Relaxed point defects in KSbP2Se6 (P21)

Each is one defect in a periodic cell, named by the atoms that it adds and removes. Nearby atoms may have rearranged, and its site needn't be the most stable one. Unless it was free, the lattice is the bulk crystal's, which may come from another functional.

Sb in place of one P atom (K6P11Sb7Se36, charge +2), loosely relaxed in r2SCAN+rVV10:
60
Lattice="6.8861 7.9629 0.0232 6.655 0 10.0353 7.1172 -7.9629 -9.9889" pbc="T T T"
P 8.509 -4.145 -8.157
Se 6.871 -5.673 -7.575
Se 10.169 -4.159 -6.595
Sb 8.196 -6.571 -5.513
Sb 9.188 -1.998 -5.455
Se 12.91 -0.359 -5.458
Sb 11.445 2.201 -4.755
Se 7.886 -3.729 -3.917
Se 11.216 -2.992 -3.659
P 12.705 -1.431 -3.42
Se 3.917 -3.115 -3.199
P 5.459 -1.571 -3.189
Se 9.96 0.789 -3.084
Se 16.941 0.583 -2.958
Se 14.505 -2.16 -2.506
Se 13.245 1.822 -2.398
Se 6.357 1.613 -2.157
Se 7.298 -2.333 -2.114
P 11.861 0.162 -2.077
P 18.733 -0.134 -1.823
P 4.842 0.079 -1.829
K 12.398 -3.985 -0.523
Se 15.821 -4.645 -0.075
Se 9.162 -4.497 -0.139
Se 11.67 -0.659 -0.13
K 15.198 0.122 -0.044
Se 9.075 3.197 0.028
Se 4.625 -0.766 0.107
K 8.439 -0.011 0.115
K 12.288 3.813 0.102
Se 18.433 -0.707 0.2
K 1.287 -0.151 0.167
K 5.342 3.828 0.25
P 8.906 -3.847 1.867
P 8.868 3.841 2.034
Se 7.386 -2.305 2.238
Se 14.26 -2.168 2.212
Se 13.267 1.518 2.38
Se 6.349 1.327 2.475
Se 7.386 5.404 2.457
Se 10.676 -3.096 3.015
Se 16.789 1.024 3.121
Se 10.733 4.445 3.099
Se 2.932 0.262 3.196
P 15.064 2.398 3.155
Se 9.806 0.676 3.342
P 8.163 2.155 3.346
Sb 8.786 -2.078 4.665
Se 5.673 -1.192 4.887
Se 12.639 -0.677 4.89
Sb 9.032 5.537 4.878
Sb 4.778 1.298 5.079
Se 14.804 3.327 5.191
Se 7.851 3.128 5.325
Sb 11.527 1.811 5.378
Se 10.652 4.531 6.997
P 12.291 6.012 7.009
Se 9.722 0.807 7.081
Se 6.271 1.327 7.665
Se 14.107 5.293 7.882

Sb in place of one P atom (K6P11Sb7Se36, charge +4), relaxed in r2SCAN+rVV10:
60
Lattice="6.8861 7.9629 0.0232 6.655 0 10.0353 7.1172 -7.9629 -9.9889" pbc="T T T"
Se 6.695 -6.142 -7.926
Se 11.092 -3.101 -6.881
Se 9.978 -6.999 -6.767
P 8.205 -5.816 -6.517
Sb 9.079 -1.893 -5.689
Se 13.039 -0.242 -5.236
Se 7.984 -4.44 -4.827
Sb 11.739 -6.301 -4.634
Sb 11.723 2.14 -4.591
Se 10.962 -2.848 -3.547
P 12.57 -1.354 -3.366
P 5.64 -1.784 -3.175
Se 3.959 -3.222 -3.114
Se 9.97 0.888 -3.057
Se 16.698 0.556 -3.014
Se 14.328 -2.29 -2.457
Se 7.483 -2.553 -2.372
Se 6.498 1.452 -2.38
Se 13.201 1.894 -2.275
P 11.789 0.224 -1.955
Se 13.051 -6.581 -1.918
P 18.432 -0.173 -1.861
P 4.971 -0.046 -1.917
K 12.255 -3.79 -0.235
Se 9.06 -4.473 0.005
Se 11.593 -0.52 0.016
K 14.987 0.373 -0.002
K 5.86 3.559 0.01
Se 4.789 -0.68 0.109
K 1.51 -0.297 0.116
K 8.28 -0.201 0.073
Se 9.167 3.173 0.092
Se 18.114 -0.969 0.219
K 12.359 3.995 0.152
Sb 16.401 -3.03 0.994
P 8.855 -3.889 2.034
Se 14.3 -2.108 1.976
P 8.922 3.869 2.083
Se 7.345 -2.357 2.466
Se 7.406 5.421 2.469
Se 6.301 1.427 2.58
Se 13.134 1.598 2.554
Se 10.672 -3.169 3.113
Se 10.718 4.51 3.222
Se 9.747 0.626 3.299
Se 16.663 0.852 3.268
P 15.019 2.345 3.339
P 8.168 2.163 3.393
Se 12.529 -0.895 4.8
Sb 8.885 -2.172 4.864
Se 5.571 -0.778 4.876
Sb 8.867 5.547 4.934
Sb 11.59 1.641 5.228
Se 14.74 3.307 5.342
Se 7.906 3.086 5.42
Se 10.693 4.559 6.902
P 12.217 6.146 6.896
Se 9.794 0.637 7.06
Se 14.077 5.505 7.755
Se 9.217 3.081 9.416

Sb in place of one P atom (K6P11Sb7Se36, charge -2), relaxed in r2SCAN+rVV10:
60
Lattice="6.8861 7.9629 0.0232 6.655 0 10.0353 7.1172 -7.9629 -9.9889" pbc="T T T"
P 9.006 -4.41 -7.779
Se 12.864 1.531 -7.601
Se 10.901 -3.789 -6.681
Sb 8.107 -6.345 -6.184
Se 12.504 -0.848 -5.243
Sb 9.217 -2.432 -5.027
Sb 11.577 1.655 -5.037
Se 7.817 -4.459 -4.339
Se 4.176 -3.081 -3.264
P 5.673 -1.459 -3.227
Se 16.93 0.62 -3.216
P 12.449 -1.681 -3.143
Se 10.961 -3.293 -3.037
Se 9.898 0.714 -2.928
Se 14.384 -2.301 -2.402
Se 13.292 -6.397 -2.226
Se 7.485 -2.038 -2.238
Se 13.254 1.552 -2.245
Se 6.275 1.811 -2.237
P 18.687 0.028 -1.977
P 4.836 0.195 -1.976
P 11.726 0.05 -1.893
K 12.542 4.095 -0.121
Se 9.232 -4.727 -0.021
K 12.569 -4.027 -0.009
Se 18.244 -0.7 -0.019
Se 4.545 -0.558 -0.01
K 1.227 -0.037 0.003
K 8.296 0.184 0.008
Se 9.301 3.353 -0.039
Se 11.488 -0.746 0.094
K 14.986 -0.1 0.146
K 5.356 4.02 0.125
Se 15.978 -4.888 0.182
P 8.971 -3.916 1.916
P 8.987 4.09 1.929
Se 7.612 -2.233 2.168
Se 7.508 5.675 2.242
Se 6.411 1.622 2.337
Se 13.073 1.821 2.361
Se 14.409 -2.597 2.471
Se 3.382 0.26 2.949
Se 10.788 -3.384 3.114
Se 10.809 4.683 3.065
Se 9.76 0.893 3.214
P 8.202 2.463 3.257
P 14.909 2.496 3.269
Se 16.229 0.751 3.388
Sb 9.139 6.042 4.696
Sb 9.08 -2.147 4.789
Se 6.016 -0.946 4.85
Se 12.615 -0.547 4.779
Sb 4.759 1.497 4.798
Sb 11.455 1.88 5.175
Se 7.864 3.454 5.187
Se 14.672 3.507 5.274
Se 10.7 4.81 6.756
Se 9.68 0.835 6.921
P 12.389 6.234 6.881
Se 14.121 5.427 7.89

Sb in place of one P atom (K6P11Sb7Se36, charge -4), loosely relaxed in r2SCAN+rVV10:
60
Lattice="6.8861 7.9629 0.0232 6.655 0 10.0353 7.1172 -7.9629 -9.9889" pbc="T T T"
Sb 9.075 -4.745 -8.048
Se 6.61 -6.431 -7.672
Se 11.258 -3.461 -6.824
P 14.284 1.36 -5.569
Sb 9.33 -2.253 -5.509
Se 12.299 -0.84 -5.097
Sb 11.162 -5.883 -4.988
Se 8.63 -4.831 -4.69
Sb 11.943 1.82 -4.578
Se 4.119 -3.13 -3.287
P 5.657 -1.575 -3.277
P 12.348 -1.712 -3.018
Se 10.837 -3.255 -2.901
Se 16.872 0.556 -2.929
Se 9.727 0.719 -2.673
Se 7.472 -2.292 -2.405
Se 14.281 -2.309 -2.291
Se 6.283 1.722 -2.28
Se 13.16 1.5 -2.164
Se 13.302 -6.31 -2.088
P 4.858 0.109 -2.023
P 18.787 0.047 -1.908
P 11.536 -0.011 -1.771
Se 16.142 -4.651 -0.432
K 1.41 0.052 -0.052
K 12.486 4.064 -0.118
Se 9.139 -4.728 -0.036
Se 18.402 -0.781 0.046
Se 4.598 -0.639 -0.034
K 8.156 0.025 0.047
Se 9.277 3.253 -0.009
K 5.527 4.022 -0.032
K 12.424 -4 0.066
K 15.119 -0.133 0.19
Se 11.475 -0.717 0.253
P 8.946 -3.958 1.944
P 8.978 4.061 1.943
Se 7.479 -2.343 2.226
Se 7.567 5.731 2.168
Se 6.351 1.703 2.302
Se 13.086 1.723 2.338
Se 14.364 -2.473 2.424
Se 10.727 -3.3 3.044
Se 10.787 4.724 3.059
Se 3.191 0.412 3.172
Se 16.483 0.808 3.229
Se 9.646 0.852 3.213
P 14.974 2.351 3.222
P 8.11 2.477 3.282
Sb 9.106 6.209 4.602
Se 12.628 -0.595 4.746
Sb 8.703 -2.142 4.833
Se 6.139 -0.678 4.877
Sb 11.419 1.793 5.082
Se 14.658 3.335 5.236
Se 7.863 3.437 5.209
Se 10.821 4.913 6.652
P 12.48 6.347 6.79
Se 9.691 0.718 6.876
Se 14.27 5.521 7.751

Sb in place of one P atom (K6P11Sb7Se36, charge +1, atomic moments summing to 0.6 μB), relaxed in r2SCAN+rVV10:
60
Lattice="6.8861 7.9629 0.0232 6.655 0 10.0353 7.1172 -7.9629 -9.9889" pbc="T T T"
P 8.626 -4.156 -8.252
Se 7.061 -5.786 -7.677
Se 10.411 -3.995 -6.872
Sb 8.129 -6.606 -5.454
Sb 9.114 -2.21 -5.417
Se 12.607 -0.469 -5.43
Sb 11.427 2.073 -4.703
Se 7.895 -4.169 -4.132
Se 11.093 -3.127 -3.544
P 12.545 -1.512 -3.405
Se 4.002 -3.106 -3.205
P 5.599 -1.589 -3.188
Se 16.96 0.542 -2.958
Se 9.864 0.756 -3.04
Se 14.406 -2.152 -2.531
Se 13.159 1.719 -2.333
Se 13.387 -6.593 -2.221
Se 7.427 -2.296 -2.211
Se 6.35 1.664 -2.185
P 11.741 0.079 -2.023
P 4.883 0.084 -1.871
P 18.75 -0.115 -1.784
K 12.365 -3.979 -0.435
Se 15.837 -4.613 -0.21
Se 9.132 -4.561 -0.1
Se 11.548 -0.725 -0.069
K 15.145 0.058 0.016
K 12.381 3.976 0.037
Se 4.624 -0.669 0.102
K 1.348 -0.129 0.137
K 8.319 0.043 0.073
Se 9.161 3.239 0.052
Se 18.412 -0.709 0.232
K 5.36 3.848 0.235
P 8.9 -3.852 1.887
P 8.898 3.924 2.041
Se 14.214 -2.28 2.213
Se 7.451 -2.247 2.251
Se 13.186 1.633 2.386
Se 7.406 5.479 2.437
Se 6.354 1.415 2.498
Se 10.721 -3.18 3.005
Se 10.751 4.528 3.126
Se 16.621 0.963 3.22
P 15.001 2.449 3.203
Se 3.028 0.403 3.251
Se 9.814 0.74 3.289
P 8.184 2.233 3.346
Sb 8.913 -2.095 4.691
Se 5.785 -1.116 4.925
Se 12.647 -0.662 4.859
Sb 9.051 5.624 4.906
Sb 4.787 1.347 5.106
Se 14.73 3.407 5.228
Sb 11.535 1.788 5.302
Se 7.865 3.195 5.324
Se 9.745 0.75 7.024
Se 10.682 4.589 6.966
P 12.334 6.059 7.028
Se 14.114 5.301 7.947

Sb in place of one P atom (K6P11Sb7Se36, charge +3, atomic moments summing to 0.6 μB), loosely relaxed in r2SCAN+rVV10:
60
Lattice="6.8861 7.9629 0.0232 6.655 0 10.0353 7.1172 -7.9629 -9.9889" pbc="T T T"
Sb 10.07 -3.089 -8.765
Se 6.592 -6.285 -7.859
Se 9.955 -6.925 -6.869
P 8.111 -5.885 -6.469
Se 11.099 -2.949 -6.021
Sb 8.881 -1.474 -5.653
Se 13.119 -0.226 -5.164
Se 7.887 -4.557 -4.809
Sb 11.74 -6.298 -4.744
Sb 11.838 2.229 -4.431
Se 11.162 -2.931 -3.579
P 12.752 -1.339 -3.305
P 5.634 -1.81 -3.174
Se 3.947 -3.266 -3.106
Se 16.715 0.624 -3.057
Se 10.001 0.84 -3.029
Se 14.486 -2.223 -2.353
Se 6.456 1.407 -2.441
Se 7.445 -2.572 -2.331
Se 13.092 -6.52 -2.08
Se 13.171 1.862 -2.126
P 4.911 -0.06 -1.958
P 18.46 -0.101 -1.909
P 11.777 0.132 -1.907
Se 16.161 -4.685 -0.496
K 12.5 -3.89 -0.133
K 5.835 3.561 -0.133
Se 9.213 -4.575 -0.034
Se 11.557 -0.691 0.028
K 1.437 -0.202 0.031
K 8.233 -0.169 0.049
K 15.05 0.286 0.026
Se 4.699 -0.647 0.079
Se 9.142 3.16 0.062
Se 18.202 -0.85 0.16
K 12.317 4.058 0.168
P 8.91 -3.971 1.975
P 8.854 3.897 2.031
Se 14.477 -2.189 2.061
Se 7.412 -2.417 2.374
Se 7.363 5.468 2.382
Se 6.236 1.487 2.528
Se 13.109 1.563 2.466
Se 10.698 -3.28 3.108
Se 16.64 0.792 3.237
Se 10.661 4.538 3.165
Se 9.658 0.66 3.253
P 14.974 2.293 3.279
P 8.106 2.22 3.353
Sb 8.87 -2.264 4.816
Se 12.446 -0.937 4.769
Se 5.571 -0.789 4.816
Sb 8.857 5.598 4.875
Sb 11.513 1.593 5.174
Se 14.699 3.243 5.287
Se 7.84 3.172 5.369
Se 10.679 4.589 6.833
P 12.21 6.186 6.856
Se 9.749 0.575 6.973
Se 14.078 5.534 7.691

Sb in place of one P atom (K6P11Sb7Se36, charge -1, atomic moments summing to 0.6 μB), loosely relaxed in r2SCAN+rVV10:
60
Lattice="6.8861 7.9629 0.0232 6.655 0 10.0353 7.1172 -7.9629 -9.9889" pbc="T T T"
P 9.057 -4.201 -7.894
Se 12.948 1.429 -7.656
Se 10.932 -3.631 -6.763
Sb 8.155 -6.09 -6.36
Se 12.654 -0.794 -5.233
Sb 9.282 -2.336 -5.055
Sb 11.615 1.663 -4.963
Se 7.909 -4.416 -4.325
Se 4.146 -3.108 -3.244
P 12.495 -1.673 -3.159
P 5.653 -1.498 -3.219
Se 16.891 0.603 -3.166
Se 10.997 -3.285 -3.095
Se 9.944 0.694 -2.969
Se 14.403 -2.337 -2.377
Se 13.254 -6.402 -2.265
Se 7.471 -2.132 -2.249
Se 13.265 1.573 -2.246
Se 6.319 1.757 -2.237
P 18.665 0.009 -1.955
P 11.767 0.039 -1.891
P 4.857 0.168 -1.946
K 12.501 4.047 -0.086
Se 9.217 -4.703 -0.021
K 12.539 -4.044 0.001
Se 18.286 -0.718 0.012
Se 4.572 -0.601 0.019
K 1.262 -0.038 -0.017
K 8.307 0.137 0.004
Se 9.239 3.356 -0.029
Se 15.997 -4.789 0.101
Se 11.521 -0.739 0.09
K 15.036 -0.072 0.124
K 5.433 3.992 0.078
P 8.945 -3.914 1.926
P 8.934 4.079 1.946
Se 7.57 -2.247 2.195
Se 7.45 5.644 2.271
Se 14.386 -2.477 2.433
Se 6.365 1.589 2.357
Se 13.09 1.764 2.388
Se 3.169 0.375 3.026
Se 10.771 -3.366 3.104
Se 10.754 4.682 3.084
Se 9.752 0.866 3.238
P 8.171 2.409 3.248
Se 16.334 0.776 3.349
P 14.929 2.464 3.272
Sb 9.058 -2.17 4.8
Se 5.898 -0.902 4.811
Se 12.62 -0.567 4.801
Sb 9.021 5.827 4.827
Sb 4.688 1.512 4.908
Sb 11.471 1.848 5.187
Se 7.807 3.376 5.219
Se 14.682 3.47 5.278
Se 10.7 4.743 6.815
P 12.343 6.232 6.854
Se 9.702 0.818 6.961
Se 14.12 5.469 7.809

Sb in place of one P atom (K6P11Sb7Se36, charge -3, atomic moments summing to 0.6 μB), loosely relaxed in r2SCAN+rVV10:
60
Lattice="6.8861 7.9629 0.0232 6.655 0 10.0353 7.1172 -7.9629 -9.9889" pbc="T T T"
Sb 9.126 -4.753 -8.038
Se 6.624 -6.26 -7.703
Se 11.227 -3.454 -6.835
P 14.221 1.484 -5.604
Sb 9.332 -2.25 -5.493
Se 12.361 -0.842 -5.117
Sb 11.171 -6.003 -4.949
Se 8.599 -4.782 -4.659
Sb 11.825 1.794 -4.588
Se 4.108 -3.131 -3.295
P 5.663 -1.571 -3.266
P 12.381 -1.718 -3.04
Se 10.86 -3.246 -2.927
Se 16.849 0.572 -2.892
Se 9.752 0.671 -2.72
Se 7.449 -2.31 -2.36
Se 14.324 -2.312 -2.325
Se 6.287 1.705 -2.283
Se 13.161 1.526 -2.203
Se 13.282 -6.292 -2.067
P 4.851 0.101 -2.01
P 18.769 0.063 -1.87
P 11.584 -0.01 -1.792
Se 16.193 -4.736 -0.416
K 12.484 4.032 -0.074
Se 9.169 -4.691 -0.023
K 12.436 -3.925 0.037
Se 4.582 -0.654 -0.031
K 1.38 0.011 -0.046
Se 9.26 3.282 -0.039
K 5.563 4.024 -0.036
Se 18.403 -0.779 0.078
K 8.17 0.014 0.05
Se 11.496 -0.688 0.236
K 15.125 -0.126 0.178
P 8.922 -3.921 1.946
P 8.964 4.063 1.921
Se 7.524 5.694 2.188
Se 7.443 -2.339 2.255
Se 6.353 1.666 2.295
Se 14.39 -2.511 2.434
Se 13.165 1.668 2.357
Se 10.774 4.72 3.043
Se 10.702 -3.254 3.08
Se 3.032 0.441 3.203
Se 9.679 0.845 3.19
Se 16.578 0.835 3.202
P 8.125 2.446 3.241
P 15.029 2.359 3.235
Sb 9.058 6.03 4.673
Se 12.655 -0.616 4.752
Sb 8.801 -2.179 4.862
Se 6.008 -0.554 4.864
Sb 11.439 1.764 5.09
Se 7.853 3.412 5.191
Se 14.714 3.316 5.253
Se 10.806 4.909 6.662
P 12.436 6.403 6.762
Se 9.698 0.694 6.857
Se 14.233 5.553 7.687

Sb in place of one P atom (K6P11Sb7Se36, charge -5, atomic moments summing to 0.5 μB), relaxed in r2SCAN+rVV10:
60
Lattice="6.8861 7.9629 0.0232 6.655 0 10.0353 7.1172 -7.9629 -9.9889" pbc="T T T"
Sb 9.001 -4.766 -8
Se 6.613 -6.695 -7.506
Se 11.243 -3.563 -6.903
Sb 9.442 -1.957 -5.811
P 14.482 1.092 -5.452
Se 12.284 -1.045 -5.052
Sb 11.161 -5.728 -4.957
Se 8.589 -4.957 -4.781
Sb 12.115 1.596 -4.632
Se 4.141 -3.141 -3.341
P 5.664 -1.578 -3.312
P 12.336 -1.853 -2.923
Se 16.906 0.566 -2.905
Se 10.82 -3.374 -2.787
Se 9.806 0.706 -2.77
Se 7.48 -2.286 -2.442
Se 6.331 1.704 -2.3
Se 14.277 -2.391 -2.187
Se 13.322 -6.361 -2.085
P 4.877 0.115 -2.057
Se 13.179 1.404 -2.083
P 18.802 0.002 -1.892
P 11.542 -0.082 -1.749
Se 16.127 -4.714 -0.389
K 12.483 4.11 -0.154
Se 4.609 -0.627 -0.066
K 1.428 0.052 -0.063
K 5.51 4.019 -0.089
Se 9.058 -4.698 -0.024
K 8.175 0.09 -0.025
Se 9.273 3.349 0.029
K 12.374 -4.12 0.124
Se 18.43 -0.774 0.094
K 15.131 -0.135 0.217
Se 11.378 -0.774 0.272
P 8.895 -3.852 1.933
P 9.028 4.107 2.013
Se 7.462 -2.204 2.184
Se 7.592 5.802 2.206
Se 6.398 1.725 2.253
Se 13.02 1.826 2.323
Se 14.285 -2.49 2.371
Se 10.696 -3.283 3.014
Se 3.356 0.498 3.091
Se 10.816 4.807 3.092
Se 16.358 0.842 3.242
Se 9.646 0.908 3.221
P 14.909 2.474 3.2
P 8.098 2.526 3.313
Sb 9.026 6.556 4.488
Se 12.616 -0.563 4.722
Sb 8.619 -2.053 4.882
Se 6.066 -0.778 4.883
Sb 11.436 1.85 5.054
Se 14.586 3.419 5.222
Se 7.803 3.461 5.219
Se 10.843 4.828 6.765
P 12.447 6.264 6.833
Se 9.711 0.763 6.868
Se 14.346 5.574 7.727

Sb in place of one Se atom (K6P12Sb7Se35, charge +1), loosely relaxed in r2SCAN+rVV10:
60
Lattice="6.8861 7.9629 0.0232 6.655 0 10.0353 7.1172 -7.9629 -9.9889" pbc="T T T"
P 9.019 -4.008 -7.923
Se 6.582 -6.426 -7.457
Se 10.841 -3.103 -6.929
P 8.378 -5.611 -6.493
Se 12.844 -0.766 -5.221
Sb 12.239 -4.867 -5.133
Sb 8.892 -2.074 -5.09
Sb 11.697 1.661 -4.889
Se 7.817 -4.454 -4.648
Se 4.089 -3.295 -3.191
Se 10.8 -3.24 -3.248
P 5.585 -1.688 -3.158
P 12.481 -1.721 -3.232
Se 16.633 0.51 -3.245
Se 9.934 0.634 -3.038
Se 13.072 -6.138 -2.56
Se 14.292 -2.566 -2.409
Se 7.49 -2.321 -2.323
Se 13.224 1.494 -2.264
P 18.618 0.142 -2.211
Se 6.248 1.595 -2.236
P 11.73 -0.051 -1.923
P 4.813 -0.015 -1.87
Se 18.369 -0.409 -0.158
Se 9.195 3.333 -0.059
Se 9.146 -4.758 -0.045
Se 11.461 -0.85 0.03
K 15.042 -0.133 0.025
K 1.189 -0.022 0.009
K 12.5 3.863 -0.003
K 5.491 4.084 -0.037
K 12.416 -4.172 0.053
Se 4.533 -0.746 0.112
K 8.208 -0.014 0.054
Se 15.998 -4.777 0.155
P 8.922 -4.031 1.936
P 8.987 4.055 1.924
Se 7.48 -2.441 2.297
Se 14.245 -2.366 2.347
Se 6.33 1.754 2.445
Se 7.432 5.532 2.361
Se 13.167 1.515 2.453
Se 10.792 4.736 3.036
Se 10.735 -3.433 3.097
Se 9.777 0.667 3.111
Se 16.595 0.701 3.23
P 8.33 2.297 3.168
P 15.019 2.266 3.26
Sb 3.465 0.739 4.226
Se 5.878 -0.76 4.686
Sb 8.946 -2.358 4.846
Se 12.524 -0.762 4.847
Sb 9.003 5.607 4.916
Sb 11.433 1.68 5.244
Se 8.294 3.057 5.267
Se 14.739 3.198 5.288
P 12.371 6.346 6.672
Se 10.819 4.762 6.8
Se 9.675 0.587 6.989
Se 14.147 5.624 7.674

Sb in place of one Se atom (K6P12Sb7Se35, charge +3), relaxed in r2SCAN+rVV10:
60
Lattice="6.8861 7.9629 0.0232 6.655 0 10.0353 7.1172 -7.9629 -9.9889" pbc="T T T"
P 9.225 -4.038 -7.924
Se 6.577 -6.314 -7.505
Se 11.095 -3.299 -6.999
P 8.566 -5.806 -6.761
Sb 6.924 -4.438 -5.278
Sb 9.947 -1.726 -5.138
Se 12.491 -0.706 -5.141
Sb 11.949 -6.178 -4.698
Sb 10.981 2.013 -4.54
P 5.627 -1.697 -3.383
Se 3.967 -3.167 -3.174
Se 11.003 -3.252 -3.121
P 12.563 -1.682 -3.104
Se 16.919 0.758 -3.01
Se 7.512 -2.729 -2.892
Se 9.759 0.425 -2.805
Se 14.465 -2.269 -2.35
Se 13.092 1.667 -2.358
Se 6.393 1.551 -2.294
Se 13.303 -6.316 -2.221
P 4.986 -0.047 -1.929
P 11.773 -0.009 -1.846
P 18.695 0.073 -1.845
K 5.597 3.928 -0.062
Se 9.089 -4.552 -0.044
Se 15.952 -4.417 0.039
Se 4.739 -0.819 0.031
K 15.124 0.041 0.037
Se 9.136 3.263 0.009
K 12.437 3.917 -0.027
K 12.428 -3.973 0.054
Se 18.462 -0.659 0.133
K 1.457 -0.066 0.055
Se 11.587 -0.654 0.165
K 8.185 -0.103 0.197
P 8.833 -3.906 1.959
P 8.901 4.016 1.977
Se 7.296 -2.426 2.439
Se 13.121 1.595 2.396
Se 7.429 5.589 2.363
Se 6.273 1.634 2.472
Se 14.219 -2.657 2.881
Se 10.621 -3.204 3.082
Se 16.66 0.844 3.127
Se 10.729 4.664 3.084
P 14.972 2.306 3.178
Se 2.987 0.671 3.261
Se 9.665 0.732 3.284
P 8.143 2.341 3.281
Se 12.571 -0.62 4.722
Se 5.753 -0.668 4.808
Sb 8.982 5.705 4.843
Sb 8.794 -2.191 4.916
Sb 11.355 1.742 5.226
Se 14.886 3.137 5.293
Se 7.963 3.258 5.324
Se 10.754 4.784 6.84
P 12.311 6.34 6.836
Se 9.773 0.554 7.022
Se 14.183 5.594 7.643

Sb in place of one Se atom (K6P12Sb7Se35, charge +5), relaxed in r2SCAN+rVV10:
60
Lattice="6.8861 7.9629 0.0232 6.655 0 10.0353 7.1172 -7.9629 -9.9889" pbc="T T T"
P 9.166 -3.879 -8.061
Se 6.746 -6.622 -7.622
Se 10.898 -3.09 -6.913
P 8.066 -5.296 -6.678
Sb 9.032 -1.743 -5.492
Se 12.786 -0.846 -5.121
Se 8.018 -4.584 -4.677
Sb 11.912 -5.648 -4.553
Sb 11.762 1.751 -4.503
Sb 15.745 -1.956 -4.396
Se 4.05 -3.349 -3.115
Se 10.878 -3.308 -3.084
P 5.586 -1.76 -3.101
P 12.408 -1.761 -3.14
Se 16.827 0.938 -3.09
Se 9.941 0.67 -2.92
Se 13.229 -6.206 -2.343
Se 7.449 -2.441 -2.299
Se 14.366 -2.394 -2.185
Se 13.245 1.428 -2.236
Se 6.298 1.556 -2.061
P 18.611 0.138 -2.002
P 4.8 0.033 -1.893
P 11.713 -0.101 -1.787
K 1.283 0.026 -0.375
Se 9.105 3.375 -0.104
K 5.6 4.196 -0.12
Se 9.108 -4.78 0.003
Se 4.501 -1.146 0.043
Se 18.452 -0.526 -0.002
K 12.512 3.668 0.018
Se 16.09 -4.702 0.057
K 12.295 -4.149 0.128
K 15.188 0.014 0.11
Se 11.52 -0.824 0.184
K 8.226 -0.098 0.187
P 8.98 4.135 1.851
P 8.925 -4.113 2.004
Se 7.788 6.003 2.188
Se 14.293 -2.269 2.268
Se 6.281 1.907 2.272
Se 7.484 -2.518 2.421
Sb 3.414 -0.759 2.537
Se 13.124 1.457 2.562
Se 10.958 4.708 2.867
Se 10.759 -3.528 3.119
P 8.108 2.547 3.188
Se 16.637 0.633 3.296
Se 9.618 0.942 3.274
P 15.007 2.187 3.362
Se 5.667 -0.393 4.625
Sb 8.986 -2.4 4.858
Se 12.49 -0.794 4.89
Sb 11.532 1.664 5.191
Se 7.764 3.437 5.238
Se 14.784 3.133 5.368
P 12.262 6.483 6.603
Se 10.727 4.874 6.758
Se 9.691 0.659 6.981
Se 14.082 5.68 7.437

Sb in place of one Se atom (K6P12Sb7Se35, charge -1), loosely relaxed in r2SCAN+rVV10:
60
Lattice="6.8861 7.9629 0.0232 6.655 0 10.0353 7.1172 -7.9629 -9.9889" pbc="T T T"
P 9.134 -4.064 -8.111
Se 6.515 -6.452 -7.686
Se 10.948 -3.38 -6.981
P 8.378 -5.751 -6.832
Sb 9.24 -2.227 -5.244
Se 12.933 -0.522 -5.149
Sb 11.42 -6.247 -4.82
Sb 11.973 1.951 -4.624
Sb 8.153 -4.818 -4.496
Se 11.031 -3.148 -3.322
Se 4.063 -3.201 -3.227
P 5.641 -1.643 -3.205
P 12.568 -1.551 -3.18
Se 9.947 0.733 -2.99
Se 16.781 0.534 -2.949
Se 7.439 -2.387 -2.273
Se 14.386 -2.347 -2.294
Se 6.36 1.611 -2.267
Se 13.157 -6.399 -2.233
Se 13.159 1.663 -2.072
P 18.65 -0.068 -1.867
P 4.87 0.058 -1.942
P 11.684 0.033 -1.845
Se 16.094 -4.753 -0.067
Se 9.141 -4.627 -0.034
K 12.425 -4.062 -0.036
Se 4.564 -0.663 0.036
K 1.279 -0.071 -0.036
K 8.23 0.016 0.035
Se 9.151 3.32 0.023
K 5.581 3.914 -0.005
Se 11.45 -0.785 0.111
Se 18.362 -0.823 0.104
K 12.386 4.032 0.1
K 15.127 -0.029 0.177
P 8.886 -3.892 1.948
P 8.872 4.052 2.002
Se 14.315 -2.482 2.253
Se 7.422 -2.31 2.296
Se 7.401 5.618 2.338
Se 6.286 1.596 2.428
Se 13.2 1.628 2.443
Se 10.706 -3.216 3.059
Se 2.854 0.648 3.104
Se 10.693 4.674 3.125
Se 9.696 0.809 3.236
Se 16.681 0.91 3.284
P 8.112 2.36 3.282
P 15.079 2.362 3.268
Se 5.689 -0.69 4.8
Se 12.629 -0.717 4.807
Sb 8.929 -2.222 4.854
Sb 8.95 5.7 4.955
Sb 11.516 1.712 5.134
Se 7.794 3.296 5.293
Se 14.71 3.345 5.262
Se 10.758 4.685 6.81
P 12.306 6.271 6.795
Se 9.735 0.708 6.944
Se 14.152 5.535 7.659
